Relaxed structures from a DFT study of an O vacancy in amorphous In-Ga oxide (In:Ga = 1:1)

They can include metastable forms and reference structures, such as a clean host or a free molecule. Learned potentials proposed many of the starting structures, and made any amorphous part.

A periodic cell (Ga36In36O107, charge +2), relaxed in HSE06:
179
Lattice="13.1634 0 0 0 13.1634 0 0 0 13.1634" pbc="T T T"
In 8.629 6.755 0.225
O 11.818 3.136 0.438
O 7.352 5.149 0.547
In 0.642 10.04 0.498
O 11.802 10.72 0.48
Ga 2.078 0.415 0.585
Ga 8.455 12.253 0.56
O 2.527 9.046 0.79
O 6.646 12.706 0.77
O 10.273 5.524 0.909
O 10.277 8.125 0.912
O 1.541 11.93 1.048
O 10.075 0.127 1.118
O 6.108 2.638 1.153
O 3.775 0.75 1.319
O 1.197 1.916 1.254
Ga 5.531 5.404 1.349
In 2.818 7.078 1.351
O 9.331 2.82 1.509
Ga 4.373 2.479 1.692
O 3.943 4.321 1.69
Ga 5.911 8.579 1.72
O 4.807 7.105 1.846
In 4.862 12.056 1.75
Ga 10.854 3.779 1.936
O 9.059 11.138 1.927
O 7.579 7.732 1.971
Ga 11.037 6.761 2.182
In 11.189 11.668 2.279
In 9.041 9.247 2.548
O 5.765 10.251 2.508
Ga 9.741 1.166 2.608
O 1.833 5.799 2.583
In 7.575 3.367 2.658
O 0.457 10.12 2.782
O 11.705 5.079 2.942
Ga 1.333 11.803 2.893
O 12.854 12.758 2.896
O 7.99 1.296 3.018
O 6.536 5.22 2.987
In 0.21 1.631 3.076
O 11.281 2.229 3.144
O 12.647 7.375 3.077
Ga 2.771 4.222 3.205
O 3.114 11.209 3.203
Ga 0.223 5.562 3.446
O 9.75 7.411 3.437
O 3.849 2.542 3.492
Ga 7.951 6.361 3.536
O 1.005 3.593 3.697
O 9.043 4.809 3.772
Ga 0.537 8.678 3.852
O 10.628 10.156 3.895
O 5.366 12.722 3.87
O 10.308 13.042 4
O 1.817 0.191 4.142
O 7.685 9.414 4.222
Ga 6.327 10.731 4.245
O 2.338 8.292 4.256
Ga 3.181 9.992 4.54
In 3.763 0.684 4.565
O 6.558 2.861 4.587
In 7.073 0.639 4.665
O 3.567 4.883 4.751
In 10.878 8.383 5.045
Ga 4.9 3.612 5.091
O 7.586 11.83 5.105
In 11.011 1.503 5.216
O 4.912 9.787 5.177
O 13.109 1.576 5.337
Ga 10.109 4.939 5.282
O 0.688 5.741 5.252
O 7.664 7.025 5.332
In 9.634 11.489 5.274
In 2.646 6.606 5.586
O 12.897 8.745 5.577
O 11.331 3.611 5.782
Ga 1.036 0.134 5.87
O 9.115 1.805 5.905
In 0.478 3.613 5.871
O 10.99 6.483 5.856
Ga 7.957 8.803 5.911
O 4.419 2.045 6.003
O 2.316 10.532 6.085
O 9.611 9.493 6.423
In 7.471 3.044 6.544
O 5.855 4.617 6.503
O 8.779 4.714 6.609
O 4.414 7.038 6.577
O 12.979 12.195 6.588
O 6.992 0.95 6.741
Ga 7.345 5.846 6.687
Ga 5.025 8.738 6.717
O 2.674 0.024 6.803
In 0.398 10.236 6.911
In 12.767 6.538 6.99
O 10.177 12.709 6.987
O 1.993 3.258 7.199
O 6.744 9.198 7.199
O 1.619 7.012 7.453
Ga 8.929 0.819 7.574
In 3.334 1.802 7.749
O 12.903 4.57 7.755
In 3.304 11.329 7.852
O 5.468 11.696 7.927
In 11.175 3.382 7.958
Ga 6.2 0.16 8.189
O 12.494 1.767 8.236
In 4.879 5.646 8.179
O 4.218 9.449 8.212
O 6.746 6.519 8.252
O 11.962 10.269 8.315
In 11.869 12.841 8.354
O 9.674 2.165 8.632
O 7.213 3.379 8.609
O 12.122 7.48 8.722
In 10.028 9.778 8.779
Ga 6.452 10.328 8.805
O 1.465 10.354 8.772
O 5.07 1.395 8.898
O 7.836 0.21 8.997
O 9.386 7.787 9.029
In 0.908 3.3 9.092
Ga 1.922 6.618 9.201
O 10.458 4.873 9.307
O 8.211 10.512 9.33
O 2.422 1.916 9.585
Ga 10.733 6.661 9.585
O 3.777 6.854 9.582
Ga 5.839 2.866 9.667
O 4.604 4.217 9.652
In 13.012 9.166 9.849
O 0.247 12.772 9.797
In 8.806 3.66 9.908
Ga 4.25 8.605 9.864
O 10.547 12.011 9.917
O 3.252 12.128 9.914
O 1.822 4.985 9.985
In 7.642 7.259 9.98
O 6.125 8.805 10.018
Ga 1.559 11.537 10.27
O 1.057 7.629 10.465
In 8.548 12.296 10.56
O 6.154 11.424 10.687
O 7.849 5.371 10.832
O 0.024 2.727 10.984
O 11.192 9.437 10.995
Ga 0.081 0.92 11.053
O 3.404 9.574 11.076
Ga 3.113 1.644 11.222
O 6.672 2.896 11.343
Ga 4.556 12.138 11.257
In 3.451 4.963 11.369
O 10.839 6.72 11.474
O 0.506 10.627 11.481
O 4.725 0.811 11.629
O 9.851 3.306 11.638
In 11.59 11.473 11.697
In 7.018 9.811 11.826
O 1.767 0.524 11.934
O 8.065 8.022 11.902
O 11.818 0.371 12.057
Ga 6.726 4.618 12.058
Ga 0.796 6.808 12.095
O 8.462 0.586 12.199
In 11.161 4.761 12.211
O 2.815 3.151 12.268
O 8.629 11.06 12.276
O 13.157 5.217 12.496
O 5.121 5.327 12.543
Ga 11.226 8.319 12.472
O 2.49 6.388 12.626
In 6.516 1.283 12.755
In 10.307 1.657 12.779
Ga 3.812 9.687 12.816
In 0.75 3.316 12.89
O 13.003 8.11 13.016
O 4.102 11.503 12.963
O 5.56 9.096 13.146

A periodic cell (Ga36In36O107, charge +2), relaxed in r2SCAN:
179
Lattice="13.1634 0 0 0 13.1634 0 0 0 13.1634" pbc="T T T"
In 8.648 6.656 0.137
O 11.808 3.091 0.372
In 0.672 10.166 0.415
O 11.781 10.715 0.408
Ga 2.135 0.427 0.491
Ga 8.535 12.18 0.533
O 7.402 5.034 0.743
O 2.541 9.195 0.745
O 10.3 5.444 0.891
O 10.33 8.053 0.884
O 6.779 12.7 0.906
O 10.086 0.088 1.089
O 3.875 0.774 1.139
O 1.684 11.944 1.05
O 1.191 1.877 1.158
O 6.26 2.447 1.377
O 9.29 2.723 1.444
Ga 5.49 5.466 1.522
O 4.047 4.23 1.731
In 2.747 7.323 1.679
Ga 5.943 8.561 1.685
In 4.867 12.077 1.721
Ga 4.472 2.399 1.8
Ga 10.864 3.756 1.897
O 7.614 7.697 1.923
O 9.107 11.083 1.917
O 4.794 7.169 1.968
Ga 11.081 6.709 2.17
In 11.26 11.579 2.3
O 5.783 10.245 2.443
In 9.133 9.171 2.47
Ga 9.833 1.136 2.564
O 1.839 5.686 2.562
In 7.654 3.491 2.702
O 0.342 10.239 2.723
O 12.862 12.811 2.664
O 11.747 5.051 2.932
Ga 1.318 11.886 2.901
In 0.2 1.615 3.048
O 11.305 2.254 3.044
O 6.491 5.294 3.134
O 12.69 7.349 3.054
Ga 2.779 4.13 3.174
O 3.12 11.395 3.325
O 9.811 7.381 3.448
O 3.746 2.406 3.494
Ga 0.271 5.538 3.485
Ga 7.935 6.429 3.526
O 0.998 3.522 3.709
O 9.076 4.876 3.672
O 2.393 8.386 3.694
Ga 0.568 8.731 3.71
O 5.364 12.825 3.712
O 8.689 1.75 3.872
O 10.683 10.101 3.857
O 10.37 12.944 3.944
O 1.677 0.301 4.201
O 7.795 9.325 4.182
Ga 6.427 10.602 4.153
Ga 3.268 9.912 4.388
In 7.004 0.663 4.481
O 6.546 2.835 4.492
In 3.69 0.515 4.613
O 3.641 4.785 4.688
O 7.585 11.834 4.899
In 10.975 8.387 5.041
O 5.012 9.664 5.023
In 10.69 1.581 5.119
Ga 4.934 3.54 5.099
Ga 10.073 5.051 5.217
In 9.612 11.424 5.201
O 12.746 1.474 5.284
O 0.71 5.606 5.348
O 7.691 6.958 5.367
O 13.025 8.7 5.475
O 11.291 3.716 5.667
In 0.351 3.436 5.778
O 11.005 6.51 5.923
Ga 8.025 8.718 5.892
Ga 1.029 0.408 6.031
O 4.473 1.97 5.966
In 2.721 5.992 6.119
O 2.623 10.119 6.108
O 9.645 9.477 6.409
O 7.18 0.912 6.53
O 8.758 4.697 6.543
O 0.086 12.076 6.506
In 7.522 2.948 6.616
O 5.914 4.451 6.576
O 4.492 6.943 6.645
Ga 4.946 8.678 6.615
Ga 7.264 5.795 6.726
O 2.919 12.995 6.686
In 0.685 10.069 6.83
O 9.561 2.142 6.854
O 10.299 12.579 6.909
O 1.438 2.068 6.959
In 12.809 6.478 7.036
O 6.737 9.055 7.111
O 1.589 7.151 7.573
In 3.43 1.701 7.684
O 12.963 4.339 7.744
O 2.955 4.529 7.676
In 10.988 3.513 7.81
In 3.372 11.315 7.914
Ga 6.465 0.198 8.036
Ga 9.562 0.702 8.013
O 5.644 11.748 7.951
O 4.413 9.487 8.218
O 12.042 10.085 8.183
In 12.014 12.229 8.176
In 4.798 5.398 8.332
O 6.756 6.275 8.409
Ga 6.497 10.219 8.599
O 1.485 10.53 8.742
O 5.282 1.402 8.769
O 11.099 1.567 8.848
O 7.412 3.196 8.761
O 12.255 7.362 8.82
In 10.065 9.748 8.824
O 8.073 0.409 9.013
O 9.395 7.771 9.021
In 1.329 3.639 9.055
O 10.322 4.923 9.169
O 8.208 10.565 9.175
Ga 2.015 6.769 9.316
O 2.66 2.131 9.52
O 0.2 13.137 9.51
Ga 10.772 6.691 9.593
O 3.873 6.879 9.686
Ga 5.94 2.73 9.838
O 10.522 11.859 9.768
Ga 4.369 8.619 9.873
In 0.062 9.345 9.89
O 3.3 12.291 9.873
In 7.646 7.264 10.013
O 6.235 8.864 10.02
In 8.726 3.896 10.113
O 4.887 4.212 10.09
Ga 12.315 1.312 10.302
O 1.818 5.225 10.288
Ga 1.53 12.211 10.472
In 8.45 12.244 10.542
O 1.219 7.818 10.6
O 0.006 2.874 10.683
O 11.289 9.43 10.936
O 6.318 11.584 10.851
O 3.592 9.737 11.001
Ga 3.19 1.711 11.197
O 7.925 5.506 11.186
Ga 4.623 12.212 11.206
O 0.485 10.954 11.4
O 4.878 0.939 11.505
O 6.9 2.904 11.488
O 10.082 3.276 11.456
O 10.83 6.706 11.474
In 3.502 5.076 11.615
In 11.477 11.522 11.681
O 1.954 0.439 11.807
O 11.586 0.478 11.762
In 7.049 9.837 11.848
O 8.162 8.091 11.913
O 8.457 0.54 12.171
O 2.789 3.173 12.247
Ga 6.691 4.582 12.246
In 11.285 4.78 12.213
Ga 0.919 6.843 12.182
O 8.808 11.017 12.238
Ga 11.28 8.339 12.448
O 0.092 5.23 12.569
In 0.709 3.191 12.738
O 5.193 5.453 12.737
In 6.555 1.231 12.836
In 10.199 1.683 12.784
Ga 3.854 9.733 12.772
O 2.576 6.53 12.871
O 4.211 11.553 12.918
O 13.052 8.178 13.005
O 5.579 9.055 13.11

A periodic cell (Ga36In36O107, charge +2), relaxed in HSE06:
179
Lattice="13.1634 0 0 0 13.1634 0 0 0 13.1634" pbc="T T T"
In 8.638 6.693 0.158
O 11.79 3.099 0.369
In 0.671 10.157 0.433
O 11.809 10.767 0.413
Ga 2.134 0.433 0.502
Ga 8.523 12.183 0.536
O 7.386 5.086 0.689
O 2.536 9.177 0.725
O 10.286 5.467 0.897
O 10.334 8.062 0.873
O 6.777 12.726 0.904
O 1.66 11.955 1.048
O 10.063 0.107 1.093
O 1.155 1.869 1.144
O 3.863 0.782 1.169
O 6.272 2.453 1.385
O 9.29 2.745 1.458
Ga 5.507 5.463 1.5
O 4.068 4.225 1.749
In 2.764 7.317 1.674
Ga 5.95 8.572 1.688
In 4.886 12.098 1.722
Ga 4.492 2.398 1.824
Ga 10.862 3.762 1.901
O 4.81 7.168 1.945
O 7.625 7.718 1.93
O 9.126 11.082 1.901
Ga 11.089 6.717 2.171
In 11.254 11.598 2.299
O 5.778 10.258 2.446
In 9.143 9.185 2.482
Ga 9.824 1.147 2.565
O 1.864 5.694 2.585
In 7.657 3.478 2.736
O 0.351 10.234 2.705
O 12.857 12.807 2.704
O 11.773 5.055 2.897
Ga 1.316 11.881 2.896
In 0.201 1.613 3.049
O 11.304 2.254 3.046
O 12.708 7.342 3.041
O 6.53 5.288 3.098
Ga 2.797 4.137 3.188
O 3.109 11.402 3.327
O 9.826 7.398 3.443
O 3.758 2.412 3.511
Ga 0.284 5.537 3.481
Ga 7.956 6.429 3.521
O 1.01 3.514 3.707
O 9.094 4.882 3.683
O 2.394 8.402 3.671
Ga 0.571 8.731 3.696
O 5.355 12.86 3.711
O 8.658 1.743 3.851
O 10.681 10.12 3.852
O 10.356 12.967 3.965
O 1.678 0.305 4.214
O 7.784 9.317 4.17
Ga 6.427 10.592 4.155
Ga 3.26 9.92 4.385
In 6.997 0.659 4.503
O 6.544 2.837 4.526
In 3.682 0.522 4.614
O 3.641 4.77 4.716
O 7.589 11.832 4.878
In 10.977 8.404 5.046
O 5.003 9.673 5.021
In 10.701 1.604 5.101
Ga 4.923 3.518 5.13
Ga 10.069 5.058 5.242
In 9.614 11.429 5.206
O 12.746 1.484 5.286
O 0.714 5.588 5.349
O 7.695 6.954 5.359
O 13.014 8.742 5.447
O 11.294 3.724 5.681
In 0.37 3.425 5.772
O 11.022 6.517 5.907
Ga 8.027 8.715 5.879
Ga 1.026 0.404 6.031
O 4.456 1.948 5.983
In 2.72 5.985 6.131
O 2.607 10.124 6.097
O 9.641 9.473 6.37
O 7.181 0.917 6.543
O 8.734 4.696 6.533
O 0.084 12.085 6.538
In 7.527 2.947 6.623
O 5.907 4.439 6.597
O 4.481 6.952 6.631
Ga 4.948 8.682 6.607
Ga 7.242 5.791 6.709
O 2.921 12.971 6.702
O 9.576 2.128 6.834
In 0.676 10.076 6.815
O 1.46 2.056 6.939
O 10.293 12.54 6.94
In 12.804 6.434 7.04
O 6.738 9.072 7.09
O 1.569 7.123 7.566
In 3.429 1.646 7.698
O 12.982 4.301 7.741
O 2.954 4.557 7.692
In 11.018 3.479 7.811
In 3.357 11.296 7.92
Ga 9.56 0.694 7.995
O 5.656 11.749 7.968
Ga 6.472 0.199 8.053
O 4.413 9.494 8.203
O 12.033 10.075 8.21
In 12.002 12.204 8.193
In 4.791 5.418 8.334
O 6.742 6.298 8.383
Ga 6.519 10.224 8.587
O 1.485 10.481 8.712
O 5.292 1.405 8.781
O 11.093 1.56 8.845
O 7.438 3.176 8.763
O 12.248 7.323 8.803
In 10.088 9.744 8.929
O 8.09 0.382 9.01
O 9.407 7.773 9.046
In 1.355 3.641 9.058
O 10.321 4.899 9.132
O 8.223 10.555 9.194
Ga 2.012 6.768 9.308
O 2.674 2.129 9.517
O 0.18 13.112 9.528
Ga 10.772 6.662 9.578
O 3.862 6.904 9.659
Ga 5.948 2.756 9.821
O 10.531 11.846 9.815
Ga 4.376 8.631 9.857
In 0.081 9.351 9.891
O 3.289 12.268 9.884
In 7.643 7.265 9.99
O 6.241 8.865 9.997
In 8.741 3.896 10.103
O 4.89 4.228 10.078
Ga 12.309 1.308 10.297
O 1.834 5.224 10.283
Ga 1.531 12.232 10.502
O 1.192 7.798 10.591
In 8.446 12.24 10.556
O 0.028 2.851 10.668
O 11.307 9.431 10.946
O 6.312 11.58 10.859
O 3.614 9.727 11.01
O 7.901 5.499 11.114
Ga 3.194 1.712 11.2
Ga 4.622 12.208 11.218
O 0.497 10.951 11.396
O 4.866 0.928 11.533
O 6.874 2.914 11.486
O 10.074 3.293 11.467
O 10.832 6.692 11.459
In 3.482 5.063 11.624
In 11.524 11.541 11.69
O 1.963 0.443 11.817
O 11.578 0.495 11.763
In 7.037 9.827 11.832
O 8.131 8.071 11.901
O 8.454 0.551 12.169
O 2.762 3.171 12.236
Ga 6.681 4.612 12.203
In 11.263 4.791 12.244
Ga 0.908 6.835 12.182
O 8.757 11.017 12.247
Ga 11.282 8.313 12.432
O 0.077 5.216 12.54
In 0.687 3.183 12.723
O 5.167 5.431 12.722
In 6.56 1.252 12.833
In 10.189 1.692 12.783
Ga 3.859 9.739 12.78
O 2.552 6.51 12.881
O 4.209 11.556 12.934
O 13.046 8.177 12.998
O 5.587 9.075 13.119

A periodic cell (Ga36In36O107, charge +2), relaxed in r2SCAN:
179
Lattice="13.1634 0 0 0 13.1634 0 0 0 13.1634" pbc="T T T"
In 8.636 6.656 0.125
O 11.793 3.086 0.361
In 0.666 10.158 0.435
O 11.777 10.719 0.404
Ga 2.131 0.421 0.495
Ga 8.508 12.171 0.534
O 7.406 5.033 0.742
O 2.54 9.203 0.77
O 10.285 5.439 0.871
O 10.312 8.047 0.868
O 6.754 12.701 0.92
O 10.074 0.076 1.071
O 1.7 11.937 1.065
O 3.871 0.762 1.161
O 1.204 1.879 1.177
O 6.251 2.436 1.414
O 9.277 2.711 1.431
Ga 5.48 5.446 1.535
In 2.743 7.34 1.703
Ga 5.92 8.55 1.696
In 4.844 12.06 1.727
Ga 4.464 2.378 1.835
O 4.024 4.203 1.751
Ga 10.85 3.758 1.876
O 7.591 7.691 1.926
O 9.078 11.092 1.937
O 4.786 7.148 1.996
Ga 11.066 6.705 2.153
In 11.251 11.583 2.276
In 9.111 9.163 2.444
Ga 9.829 1.122 2.544
O 5.751 10.231 2.46
O 1.833 5.705 2.578
O 12.851 12.822 2.626
In 7.666 3.474 2.706
O 0.342 10.25 2.747
O 11.763 5.058 2.884
Ga 1.304 11.9 2.907
In 0.181 1.618 3.046
O 11.283 2.264 3.033
O 6.492 5.256 3.134
O 12.643 7.375 3.118
Ga 2.754 4.13 3.179
O 3.118 11.421 3.347
O 9.776 7.362 3.425
Ga 0.258 5.567 3.486
Ga 7.939 6.403 3.512
O 3.775 2.384 3.551
O 0.989 3.526 3.695
O 9.08 4.85 3.696
O 2.374 8.401 3.713
O 5.36 12.792 3.735
Ga 0.553 8.753 3.758
O 10.693 10.061 3.799
O 8.678 1.722 3.862
O 10.368 12.936 3.931
O 1.643 0.296 4.209
O 7.8 9.385 4.191
Ga 6.381 10.621 4.172
Ga 3.221 9.932 4.418
In 6.981 0.664 4.491
O 6.573 2.811 4.543
In 3.66 0.438 4.645
O 3.626 4.741 4.703
O 7.551 11.852 4.925
In 10.977 8.348 5.004
In 10.671 1.607 5.094
Ga 4.901 3.46 5.075
O 4.963 9.678 5.061
In 9.572 11.348 5.095
O 12.722 1.504 5.242
Ga 10.032 5.034 5.282
O 0.703 5.609 5.347
O 7.625 6.971 5.329
O 12.999 8.737 5.52
O 11.249 3.697 5.721
In 0.303 3.465 5.759
O 11 6.491 5.916
Ga 8.016 8.71 5.882
Ga 0.989 0.442 6.042
O 4.564 1.87 5.984
O 2.482 10.231 6.081
In 2.728 5.913 6.159
O 9.652 9.428 6.37
O 8.676 4.728 6.547
O 7.247 0.846 6.622
In 7.481 2.987 6.633
O 5.861 4.431 6.572
O 4.499 6.901 6.647
Ga 4.954 8.638 6.622
O 13.103 12.213 6.575
Ga 7.169 5.817 6.686
O 2.86 13.038 6.704
In 0.543 10.224 6.846
O 1.4 2.109 6.917
O 9.536 2.111 6.871
O 10.095 12.451 6.868
In 12.801 6.486 7.038
O 6.73 9.047 7.11
Ga 8.954 0.503 7.553
In 3.371 1.839 7.644
O 1.605 7.029 7.606
O 3.015 4.379 7.673
O 12.972 4.358 7.755
In 11.063 3.369 7.888
In 3.315 11.307 7.883
O 5.563 11.721 7.892
Ga 6.272 0.191 8.112
O 4.361 9.463 8.187
O 11.995 10.235 8.221
In 11.821 12.469 8.226
In 4.79 5.366 8.372
O 6.728 6.264 8.401
Ga 6.474 10.233 8.594
O 1.476 10.502 8.749
O 5.183 1.471 8.768
O 11.385 1.495 8.771
O 7.37 3.172 8.774
O 12.21 7.44 8.773
In 10.053 9.764 8.792
O 7.911 0.367 9.037
O 9.381 7.779 9.019
In 1.297 3.65 9.091
O 10.341 4.905 9.121
O 8.195 10.589 9.112
Ga 2.006 6.777 9.368
O 2.576 2.089 9.517
Ga 10.763 6.689 9.562
O 0.206 13.047 9.591
O 3.866 6.872 9.691
O 10.475 11.857 9.844
Ga 5.922 2.717 9.891
Ga 4.349 8.621 9.851
In 0.024 9.354 9.865
O 3.312 12.252 9.869
In 7.629 7.266 9.995
O 6.214 8.867 9.996
In 8.726 3.912 10.069
O 4.876 4.205 10.139
Ga 12.422 1.31 10.334
O 1.835 5.216 10.312
Ga 1.553 12.135 10.474
In 8.456 12.233 10.541
O 1.148 7.802 10.617
O 0.021 2.913 10.745
O 6.284 11.554 10.785
O 11.287 9.433 10.948
O 3.545 9.69 11.005
Ga 3.164 1.695 11.182
O 7.906 5.497 11.157
Ga 4.617 12.212 11.206
O 10.072 3.271 11.42
O 10.845 6.695 11.446
O 0.516 10.899 11.441
O 4.88 0.947 11.488
O 6.896 2.896 11.517
In 3.491 5.062 11.658
In 11.542 11.542 11.669
O 1.978 0.398 11.818
O 11.631 0.498 11.786
In 7.001 9.825 11.845
O 8.121 8.075 11.902
O 8.44 0.527 12.174
Ga 6.693 4.584 12.248
In 11.287 4.766 12.19
Ga 0.904 6.85 12.22
O 2.791 3.15 12.26
O 8.721 10.993 12.255
Ga 11.282 8.334 12.44
O 0.084 5.236 12.607
In 10.193 1.673 12.754
In 0.715 3.208 12.781
O 5.187 5.433 12.766
Ga 3.835 9.718 12.768
In 6.545 1.233 12.856
O 2.571 6.541 12.889
O 4.222 11.535 12.91
O 13.033 8.162 13.063
O 5.552 9.031 13.118

A periodic cell (Ga36In36O107, charge +2), relaxed in HSE06:
179
Lattice="13.1634 0 0 0 13.1634 0 0 0 13.1634" pbc="T T T"
In 8.623 6.696 0.148
O 11.774 3.098 0.361
In 0.665 10.151 0.447
O 11.801 10.767 0.405
Ga 2.129 0.433 0.512
Ga 8.495 12.177 0.538
O 7.388 5.085 0.684
O 2.531 9.182 0.746
O 10.269 5.463 0.881
O 10.314 8.058 0.858
O 6.751 12.728 0.919
O 10.052 0.097 1.076
O 1.668 11.952 1.06
O 3.857 0.773 1.196
O 1.163 1.875 1.161
O 6.264 2.441 1.421
O 9.276 2.733 1.451
Ga 5.497 5.442 1.512
In 2.758 7.332 1.698
Ga 5.927 8.56 1.695
In 4.86 12.079 1.727
O 4.046 4.199 1.775
Ga 4.485 2.379 1.862
Ga 10.846 3.764 1.886
O 7.602 7.71 1.926
O 9.097 11.09 1.916
O 4.801 7.146 1.969
Ga 11.073 6.713 2.155
In 11.244 11.599 2.274
In 9.117 9.176 2.456
O 5.74 10.242 2.456
Ga 9.821 1.134 2.551
O 1.856 5.713 2.603
In 7.668 3.457 2.745
O 0.347 10.246 2.723
O 12.842 12.818 2.674
O 11.783 5.061 2.858
Ga 1.301 11.895 2.901
In 0.182 1.618 3.048
O 11.283 2.263 3.038
O 6.533 5.25 3.098
O 12.66 7.368 3.098
Ga 2.772 4.138 3.197
O 3.107 11.427 3.342
O 9.787 7.374 3.419
Ga 0.269 5.567 3.485
Ga 7.96 6.402 3.51
O 3.789 2.387 3.571
O 1.003 3.516 3.694
O 9.097 4.853 3.708
O 2.372 8.417 3.687
Ga 0.552 8.756 3.738
O 5.353 12.817 3.74
O 8.65 1.716 3.849
O 10.687 10.077 3.79
O 10.353 12.955 3.949
O 1.648 0.296 4.22
O 7.769 9.36 4.165
Ga 6.377 10.609 4.167
Ga 3.211 9.94 4.412
In 6.98 0.651 4.51
In 3.655 0.444 4.645
O 6.564 2.8 4.579
O 3.624 4.727 4.734
O 7.56 11.839 4.898
In 10.974 8.361 5.009
In 10.685 1.616 5.086
Ga 4.886 3.438 5.116
O 4.953 9.687 5.053
In 9.583 11.353 5.107
O 12.726 1.51 5.246
Ga 10.038 5.034 5.299
O 0.702 5.59 5.348
O 7.632 6.961 5.323
O 12.982 8.778 5.481
O 11.259 3.698 5.734
In 0.33 3.449 5.756
O 11.018 6.493 5.899
Ga 8.012 8.707 5.858
Ga 0.984 0.431 6.038
O 4.538 1.849 6.008
O 2.466 10.232 6.064
In 2.721 5.92 6.165
O 9.641 9.425 6.314
O 8.663 4.722 6.537
O 7.255 0.84 6.633
In 7.489 2.981 6.636
O 5.86 4.417 6.592
O 4.487 6.913 6.626
Ga 4.953 8.645 6.61
O 13.109 12.21 6.605
Ga 7.157 5.808 6.673
O 2.864 12.999 6.717
In 0.533 10.215 6.832
O 1.433 2.089 6.894
O 9.549 2.1 6.851
O 10.099 12.437 6.884
In 12.792 6.436 7.047
O 6.73 9.066 7.084
Ga 8.968 0.503 7.548
O 1.58 7.021 7.594
In 3.368 1.738 7.67
O 2.998 4.433 7.69
O 12.992 4.319 7.752
In 11.089 3.342 7.881
In 3.296 11.276 7.893
O 5.578 11.716 7.923
Ga 6.293 0.182 8.133
O 4.357 9.463 8.169
O 11.983 10.224 8.245
In 11.816 12.441 8.239
In 4.778 5.39 8.365
O 6.712 6.289 8.373
Ga 6.507 10.231 8.579
O 1.474 10.434 8.705
O 5.201 1.458 8.789
O 11.381 1.478 8.767
O 7.401 3.152 8.771
O 12.207 7.397 8.764
In 10.085 9.758 8.941
O 7.939 0.343 9.033
O 9.394 7.779 9.046
In 1.336 3.661 9.087
O 10.345 4.877 9.092
O 8.214 10.573 9.149
Ga 2.001 6.784 9.352
O 2.6 2.097 9.521
Ga 10.764 6.657 9.55
O 0.189 13.026 9.614
O 3.855 6.897 9.662
Ga 4.355 8.634 9.834
Ga 5.93 2.748 9.865
In 0.05 9.365 9.868
O 10.483 11.855 9.889
O 3.294 12.232 9.884
In 7.625 7.266 9.97
O 6.221 8.87 9.971
In 8.742 3.91 10.059
O 4.878 4.224 10.119
Ga 12.415 1.311 10.326
O 1.844 5.227 10.306
Ga 1.554 12.18 10.528
O 1.131 7.791 10.606
In 8.451 12.236 10.561
O 0.05 2.891 10.724
O 6.28 11.559 10.806
O 11.302 9.438 10.951
O 3.573 9.682 11.012
O 7.876 5.488 11.082
Ga 3.173 1.707 11.195
Ga 4.614 12.21 11.219
O 10.059 3.292 11.439
O 10.84 6.685 11.434
O 0.527 10.903 11.441
O 4.863 0.934 11.523
O 6.866 2.905 11.51
In 3.471 5.057 11.66
In 11.583 11.571 11.681
O 1.983 0.417 11.834
O 11.623 0.522 11.787
In 6.992 9.817 11.826
O 8.091 8.058 11.886
O 8.437 0.543 12.176
Ga 6.68 4.613 12.201
In 11.259 4.783 12.226
Ga 0.894 6.844 12.212
O 2.764 3.159 12.253
O 8.678 10.999 12.263
Ga 11.28 8.312 12.423
O 0.066 5.226 12.572
In 10.185 1.685 12.757
In 0.69 3.203 12.762
O 5.159 5.409 12.751
Ga 3.839 9.725 12.774
In 6.549 1.253 12.852
O 2.544 6.519 12.9
O 4.212 11.54 12.927
O 13.026 8.166 13.044
O 5.56 9.053 13.123
